Relaxed structures from a DFT study of AlMe2Cl adsorbed on amorphous Si3N4 with 4.3 NH2 and 4.3 NH per nm²

They can include metastable forms and reference structures, such as a clean host or a free molecule. Learned potentials proposed many of the starting structures, and made any amorphous part.

A slab (AlC2ClH34N46Si31), relaxed in r2SCAN+rVV10 with the first 39 atoms held:
115
Lattice="10.7284 0 0 0.5929 10.8538 0 0 0 30" pbc="T T F"
H 2.188 4.547 5
H 5.754 2.33 5.18
H 10.494 4.261 5.169
H 3.997 7.335 5.398
H 6.981 8.052 5.417
H 3.483 2.948 5.589
H 6.258 10.457 5.727
H 5.228 4.859 5.786
Si 1.007 4.577 5.898
H 1.956 8.568 6.009
H 10.335 1.802 6.179
N 3.734 6.919 6.282
Si 5.192 1.868 6.478
N 3.711 2.662 6.536
N 8.811 6.255 6.483
H 2.967 10.382 6.474
N 5.474 0.144 6.553
H 8.732 0.884 6.606
H 11.187 8.916 6.608
N 0.959 6.191 6.706
Si 7.428 7.49 6.714
N 8.138 0.096 6.828
Si 4.791 5.75 6.882
Si 2.231 7.385 6.867
N 10.335 8.554 7.019
N 1.193 3.546 7.276
Si 10.277 6.88 7.401
N 3.258 10.443 7.433
Si 10.619 2.415 7.501
N 6.178 6.616 7.522
Si 6.697 0.455 7.707
N 6.376 2.136 7.84
Si 2.889 3.427 7.774
Si 9.291 9.658 7.783
Si 8.696 4.95 7.914
N 7.897 8.588 7.904
N 9.094 3.269 7.985
N 3.942 4.813 8.137
N 2.371 7.853 8.543
Si 2.256 0.791 8.62
N 0.535 1.138 8.566
Si 3.489 9.26 8.628
Si 7.493 3.033 8.843
N 9.802 5.947 8.784
N 7.272 4.745 8.886
N 3.075 2.255 8.992
N 4.981 8.627 8.999
Si 6.639 8.923 9.04
Si 6.431 6.206 9.22
N 7.103 10.536 9.342
N 9.648 10.508 9.319
Si 3.934 5.088 9.823
N 3.407 10.548 9.818
Si 10.509 0.292 9.909
Si 1.973 7.052 10.08
N 7.027 7.606 10.117
N 5.017 6.281 10.248
N 2.311 5.339 10.281
N 7.778 2.483 10.466
Si 10.028 5.747 10.45
Si 8.416 10.332 10.515
Si 3.649 2.448 10.616
N 4.643 3.783 10.592
Si 4.72 7.943 10.618
N 11.103 7.074 10.677
N 0.944 9.718 10.673
N 10.522 4.132 10.883
N 3.034 7.981 11.128
N 4.726 1.265 11.235
N 10.468 1.373 11.277
Si 9.414 2.784 11.304
Si 4.365 10.707 11.279
Si 1.459 4.276 11.405
Si 10.628 8.555 11.363
N 8.973 8.865 11.374
Si 6.436 1.768 11.544
H 5.108 3.987 11.474
N 8.708 6.027 11.503
N 2.222 2.706 11.57
Si 7.919 7.522 11.57
N 5.23 9.274 11.607
Si 2.169 9.354 11.815
N 7.314 0.348 11.876
Si 1.259 1.426 12.242
H 8.645 5.38 12.282
N 2.912 10.828 12.33
H 5.803 9.139 12.434
H 7.576 0.007 12.792
N 6.179 2.876 12.823
N 8.984 3.168 12.942
N 1.495 5.148 12.909
N 0.927 8.558 12.882
H 1.182 7.57 13.026
N 7.088 7.692 13.067
H 6.957 3.403 13.196
H 2.429 5.444 13.173
H 8.598 2.374 13.447
H 5.473 2.654 13.508
H 9.828 3.408 13.453
H 6.597 6.898 13.455
H 1.088 4.667 13.703
N 0.796 1.919 13.822
H 7.618 8.151 13.798
H 10.781 1.373 14.248
H 9.61 6.818 14.43
H 1.571 1.956 14.474
Cl 9.588 10.568 14.636
Al 11.091 8.937 14.734
H 2.457 10.367 15.225
C 10.183 7.268 15.25
H 10.907 6.509 15.571
C 1.947 9.534 15.717
H 2.683 8.727 15.809
H 9.492 7.41 16.087
H 1.705 9.852 16.736

A slab (AlC2ClH34N46Si31), relaxed in r2SCAN+rVV10 with the first 39 atoms held:
115
Lattice="10.7284 0 0 0.5929 10.8538 0 0 0 30" pbc="T T F"
H 2.188 4.547 5
H 5.754 2.33 5.18
H 10.494 4.261 5.169
H 3.997 7.335 5.398
H 6.981 8.052 5.417
H 3.483 2.948 5.589
H 6.258 10.457 5.727
H 5.228 4.859 5.786
Si 1.007 4.577 5.898
H 1.956 8.568 6.009
H 10.335 1.802 6.179
N 3.734 6.919 6.282
Si 5.192 1.868 6.478
N 3.711 2.662 6.536
N 8.811 6.255 6.483
H 2.967 10.382 6.474
N 5.474 0.144 6.553
H 8.732 0.884 6.606
H 11.187 8.916 6.608
N 0.959 6.191 6.706
Si 7.428 7.49 6.714
N 8.138 0.096 6.828
Si 4.791 5.75 6.882
Si 2.231 7.385 6.867
N 10.335 8.554 7.019
N 1.193 3.546 7.276
Si 10.277 6.88 7.401
N 3.258 10.443 7.433
Si 10.619 2.415 7.501
N 6.178 6.616 7.522
Si 6.697 0.455 7.707
N 6.376 2.136 7.84
Si 2.889 3.427 7.774
Si 9.291 9.658 7.783
Si 8.696 4.95 7.914
N 7.897 8.588 7.904
N 9.094 3.269 7.985
N 3.942 4.813 8.137
N 2.371 7.853 8.543
Si 2.257 0.792 8.621
N 0.535 1.134 8.562
Si 3.491 9.258 8.627
Si 7.494 3.033 8.842
N 9.795 5.966 8.783
N 7.275 4.745 8.89
N 3.066 2.261 9.004
N 4.985 8.627 8.995
Si 6.641 8.922 9.041
Si 6.429 6.205 9.219
N 7.107 10.534 9.344
N 9.652 10.504 9.319
Si 3.929 5.085 9.826
N 3.412 10.548 9.815
Si 10.515 0.286 9.906
Si 1.984 7.04 10.086
N 7.027 7.603 10.122
N 5.015 6.28 10.242
N 2.303 5.326 10.275
Si 10.025 5.739 10.437
N 7.785 2.477 10.463
Si 8.424 10.323 10.516
Si 3.649 2.454 10.629
N 4.648 3.784 10.595
Si 4.725 7.941 10.616
N 0.393 7.041 10.728
N 0.946 9.709 10.67
N 10.518 4.119 10.812
N 3.041 7.986 11.119
N 4.735 1.27 11.235
N 10.481 1.372 11.271
Si 9.426 2.784 11.283
Si 4.381 10.709 11.27
Si 1.439 4.266 11.41
Si 10.645 8.544 11.379
N 8.988 8.852 11.374
Si 6.448 1.765 11.543
H 5.102 4 11.48
N 8.724 6.024 11.512
N 2.232 2.719 11.611
Si 7.926 7.516 11.572
N 5.239 9.275 11.601
Si 2.188 9.364 11.801
N 7.323 0.341 11.874
H 8.591 5.328 12.239
Si 1.264 1.415 12.254
N 2.933 10.833 12.32
H 5.823 9.143 12.421
H 7.579 0 12.792
N 6.205 2.867 12.827
N 9.028 3.201 12.922
N 0.963 8.577 12.891
N 1.413 5.004 12.976
H 1.284 7.615 13.049
N 7.092 7.698 13.065
H 6.976 3.409 13.191
H 0.578 5.506 13.251
H 9.88 3.469 13.409
H 6.552 6.932 13.443
H 8.643 2.428 13.459
H 5.49 2.667 13.508
H 1.684 4.397 13.737
H 7.622 8.145 13.804
N 0.779 1.81 13.85
H 10.689 1.317 14.193
H 9.615 6.813 14.398
H 1.513 1.702 14.539
Al 11.105 8.927 14.743
Cl 9.538 10.493 14.651
C 10.248 7.211 15.201
H 2.522 10.28 15.21
H 10.997 6.442 15.428
C 1.926 9.549 15.764
H 2.597 8.718 16.008
H 9.612 7.289 16.087
H 1.64 10.01 16.714

A slab (AlC2ClH34N46Si31), relaxed in r2SCAN+rVV10 with the first 39 atoms held:
115
Lattice="10.7284 0 0 0.5929 10.8538 0 0 0 30" pbc="T T F"
H 2.188 4.547 5
H 5.754 2.33 5.18
H 10.494 4.261 5.169
H 3.997 7.335 5.398
H 6.981 8.052 5.417
H 3.483 2.948 5.589
H 6.258 10.457 5.727
H 5.228 4.859 5.786
Si 1.007 4.577 5.898
H 1.956 8.568 6.009
H 10.335 1.802 6.179
N 3.734 6.919 6.282
Si 5.192 1.868 6.478
N 3.711 2.662 6.536
N 8.811 6.255 6.483
H 2.967 10.382 6.474
N 5.474 0.144 6.553
H 8.732 0.884 6.606
H 11.187 8.916 6.608
N 0.959 6.191 6.706
Si 7.428 7.49 6.714
N 8.138 0.096 6.828
Si 4.791 5.75 6.882
Si 2.231 7.385 6.867
N 10.335 8.554 7.019
N 1.193 3.546 7.276
Si 10.277 6.88 7.401
N 3.258 10.443 7.433
Si 10.619 2.415 7.501
N 6.178 6.616 7.522
Si 6.697 0.455 7.707
N 6.376 2.136 7.84
Si 2.889 3.427 7.774
Si 9.291 9.658 7.783
Si 8.696 4.95 7.914
N 7.897 8.588 7.904
N 9.094 3.269 7.985
N 3.942 4.813 8.137
N 2.371 7.853 8.543
Si 2.257 0.792 8.621
N 0.535 1.136 8.565
Si 3.488 9.258 8.627
Si 7.496 3.031 8.842
N 9.796 5.965 8.782
N 7.275 4.743 8.89
N 3.068 2.26 9.002
N 4.983 8.629 8.994
Si 6.64 8.921 9.038
Si 6.428 6.202 9.219
N 7.106 10.533 9.341
N 9.649 10.51 9.322
Si 3.926 5.086 9.826
N 3.413 10.548 9.816
Si 10.515 0.29 9.909
Si 1.982 7.042 10.088
N 7.026 7.603 10.113
N 5.014 6.281 10.242
N 2.301 5.328 10.276
Si 10.026 5.739 10.438
N 7.789 2.465 10.463
Si 8.422 10.332 10.515
Si 3.649 2.454 10.628
N 4.648 3.785 10.591
Si 4.723 7.943 10.611
N 0.391 7.045 10.726
N 0.943 9.71 10.666
N 10.521 4.119 10.814
N 3.041 7.989 11.119
N 4.736 1.27 11.239
N 10.484 1.373 11.281
Si 9.431 2.788 11.289
Si 4.382 10.708 11.269
Si 1.441 4.269 11.42
Si 10.637 8.545 11.378
N 8.975 8.857 11.384
Si 6.448 1.777 11.544
H 5.103 4.003 11.475
N 8.718 6.022 11.497
N 2.234 2.717 11.608
Si 7.912 7.509 11.566
N 5.251 9.275 11.597
Si 2.184 9.366 11.799
N 7.355 0.374 11.885
Si 1.272 1.414 12.256
H 8.624 5.363 12.262
N 2.937 10.83 12.321
H 5.806 9.134 12.437
N 6.2 2.883 12.822
H 7.902 10.709 12.75
N 9.028 3.215 12.921
N 0.955 8.595 12.885
N 1.426 4.986 12.985
N 7.034 7.657 13.045
H 1.274 7.64 13.08
H 6.959 3.444 13.18
H 6.318 6.962 13.225
H 0.64 5.546 13.293
H 9.855 3.54 13.415
H 8.63 2.465 13.478
H 5.461 2.716 13.486
H 9.123 0.195 13.726
H 1.713 4.384 13.744
H 7.659 7.673 13.849
N 0.813 1.797 13.864
H 10.681 1.397 14.208
H 1.538 1.632 14.551
Al 11.004 9.011 14.686
C 9.685 10.478 14.659
H 8.665 10.089 14.76
Cl 9.913 7.089 14.933
H 9.237 0.321 15.492
H 2.501 9.947 15.546
H 2.454 8.209 15.798
C 1.848 9.12 15.843
H 1.589 9.274 16.894

A slab (AlC2ClH34N46Si31), relaxed in r2SCAN+rVV10 with the first 39 atoms held:
115
Lattice="10.7284 0 0 0.5929 10.8538 0 0 0 30" pbc="T T F"
H 2.188 4.547 5
H 5.754 2.33 5.18
H 10.494 4.261 5.169
H 3.997 7.335 5.398
H 6.981 8.052 5.417
H 3.483 2.948 5.589
H 6.258 10.457 5.727
H 5.228 4.859 5.786
Si 1.007 4.577 5.898
H 1.956 8.568 6.009
H 10.335 1.802 6.179
N 3.734 6.919 6.282
Si 5.192 1.868 6.478
N 3.711 2.662 6.536
N 8.811 6.255 6.483
H 2.967 10.382 6.474
N 5.474 0.144 6.553
H 8.732 0.884 6.606
H 11.187 8.916 6.608
N 0.959 6.191 6.706
Si 7.428 7.49 6.714
N 8.138 0.096 6.828
Si 4.791 5.75 6.882
Si 2.231 7.385 6.867
N 10.335 8.554 7.019
N 1.193 3.546 7.276
Si 10.277 6.88 7.401
N 3.258 10.443 7.433
Si 10.619 2.415 7.501
N 6.178 6.616 7.522
Si 6.697 0.455 7.707
N 6.376 2.136 7.84
Si 2.889 3.427 7.774
Si 9.291 9.658 7.783
Si 8.696 4.95 7.914
N 7.897 8.588 7.904
N 9.094 3.269 7.985
N 3.942 4.813 8.137
N 2.371 7.853 8.543
Si 2.257 0.792 8.621
N 0.535 1.136 8.565
Si 3.488 9.258 8.626
Si 7.496 3.03 8.842
N 9.796 5.965 8.782
N 7.275 4.742 8.89
N 3.068 2.26 9.002
N 4.983 8.629 8.993
Si 6.64 8.921 9.038
Si 6.428 6.202 9.219
N 7.106 10.533 9.341
N 9.649 10.511 9.322
Si 3.926 5.087 9.826
N 3.412 10.548 9.816
Si 10.515 0.29 9.91
Si 1.982 7.042 10.088
N 7.026 7.603 10.113
N 5.014 6.281 10.242
N 2.301 5.328 10.276
Si 10.026 5.739 10.438
N 7.789 2.465 10.463
Si 8.421 10.332 10.515
Si 3.649 2.455 10.628
N 4.648 3.785 10.592
Si 4.723 7.943 10.61
N 0.391 7.045 10.727
N 0.943 9.709 10.665
N 10.521 4.119 10.813
N 3.041 7.989 11.119
N 4.736 1.27 11.239
N 10.484 1.372 11.282
Si 9.431 2.788 11.29
Si 4.383 10.708 11.269
Si 1.441 4.269 11.42
Si 10.636 8.545 11.379
N 8.975 8.857 11.384
Si 6.448 1.778 11.544
H 5.102 4.003 11.475
N 8.718 6.022 11.498
N 2.234 2.717 11.608
Si 7.912 7.509 11.566
N 5.251 9.275 11.597
Si 2.184 9.367 11.798
N 7.355 0.374 11.885
Si 1.272 1.414 12.256
H 8.625 5.364 12.264
N 2.937 10.83 12.32
H 5.803 9.132 12.439
H 7.9 10.708 12.75
N 6.199 2.884 12.821
N 9.029 3.215 12.922
N 0.955 8.596 12.885
N 1.426 4.986 12.985
N 7.033 7.655 13.045
H 1.273 7.641 13.081
H 6.958 3.444 13.18
H 6.316 6.962 13.222
H 0.639 5.547 13.291
H 9.857 3.541 13.415
H 8.632 2.465 13.479
H 5.46 2.717 13.486
H 9.126 0.198 13.729
H 1.707 4.383 13.745
H 7.657 7.669 13.849
N 0.816 1.798 13.864
H 10.688 1.39 14.212
H 1.544 1.636 14.549
Al 11.006 9.013 14.687
C 9.691 10.484 14.663
H 8.671 10.098 14.772
Cl 9.911 7.091 14.927
H 9.25 0.329 15.493
H 2.507 9.936 15.559
H 2.456 8.194 15.784
C 1.852 9.105 15.843
H 1.595 9.244 16.897

A slab (H28N46Si31), relaxed in r2SCAN+rVV10 with the first 39 atoms held:
105
Lattice="10.7284 0 0 0.5929 10.8538 0 0 0 26" pbc="T T F"
H 2.188 4.547 5
H 5.754 2.33 5.18
H 10.494 4.261 5.169
H 3.997 7.335 5.398
H 6.981 8.052 5.417
H 3.483 2.948 5.589
H 6.258 10.457 5.727
H 5.228 4.859 5.786
Si 1.007 4.577 5.898
H 1.956 8.568 6.009
H 10.335 1.802 6.179
N 3.734 6.919 6.282
Si 5.192 1.868 6.478
N 3.711 2.662 6.536
N 8.811 6.255 6.483
H 2.967 10.382 6.474
N 5.474 0.144 6.553
H 8.732 0.884 6.606
H 11.187 8.916 6.608
N 0.959 6.191 6.706
Si 7.428 7.49 6.714
N 8.138 0.096 6.828
Si 4.791 5.75 6.882
Si 2.231 7.385 6.867
N 10.335 8.554 7.019
N 1.193 3.546 7.276
Si 10.277 6.88 7.401
N 3.258 10.443 7.433
Si 10.619 2.415 7.501
N 6.178 6.616 7.522
Si 6.697 0.455 7.707
N 6.376 2.136 7.84
Si 2.889 3.427 7.774
Si 9.291 9.658 7.783
Si 8.696 4.95 7.914
N 7.897 8.588 7.904
N 9.094 3.269 7.985
N 3.942 4.813 8.137
N 2.371 7.853 8.543
Si 2.26 0.795 8.617
N 0.538 1.135 8.56
Si 3.486 9.261 8.627
Si 7.497 3.029 8.837
N 9.8 5.963 8.785
N 7.273 4.739 8.889
N 3.07 2.264 9.003
N 4.979 8.625 8.999
Si 6.639 8.917 9.039
Si 6.425 6.198 9.215
N 7.101 10.531 9.344
N 9.645 10.518 9.316
Si 3.917 5.096 9.823
N 3.428 10.558 9.806
Si 10.524 0.267 9.898
Si 1.962 7.068 10.099
N 7.038 7.588 10.096
N 5.013 6.282 10.248
N 2.292 5.345 10.269
Si 10.038 5.743 10.445
N 7.79 2.459 10.457
Si 8.424 10.338 10.511
Si 3.646 2.449 10.63
N 4.625 3.793 10.603
Si 4.701 7.942 10.614
N 0.966 9.682 10.614
N 10.531 4.111 10.808
N 11.108 7.055 10.755
N 3.034 7.987 11.147
N 4.741 1.27 11.244
N 10.479 1.356 11.268
Si 9.44 2.778 11.273
Si 4.381 10.704 11.26
Si 1.453 4.261 11.396
Si 10.637 8.575 11.422
N 8.958 8.863 11.376
Si 6.452 1.777 11.538
H 5.093 4.015 11.476
N 8.72 6.016 11.501
Si 7.922 7.505 11.539
N 2.219 2.697 11.6
N 5.266 9.275 11.583
Si 2.145 9.364 11.841
N 7.386 0.391 11.9
Si 1.264 1.388 12.235
H 8.612 5.337 12.247
N 2.95 10.826 12.315
H 5.758 9.113 12.456
H 7.842 10.667 12.717
N 6.206 2.886 12.819
N 9.036 3.223 12.907
N 0.859 8.807 12.876
N 1.444 4.982 12.965
H 1.663 5.964 13.032
N 7.041 7.63 13.036
H 6.97 3.44 13.178
H 6.425 6.857 13.259
H 9.87 3.563 13.38
H 8.667 2.458 13.46
H 5.444 2.744 13.461
H 0.949 8.129 13.618
H 1.856 4.455 13.718
N 0.77 1.76 13.847
H 7.635 7.802 13.837
H 10.665 1.263 14.135
H 1.493 1.564 14.529
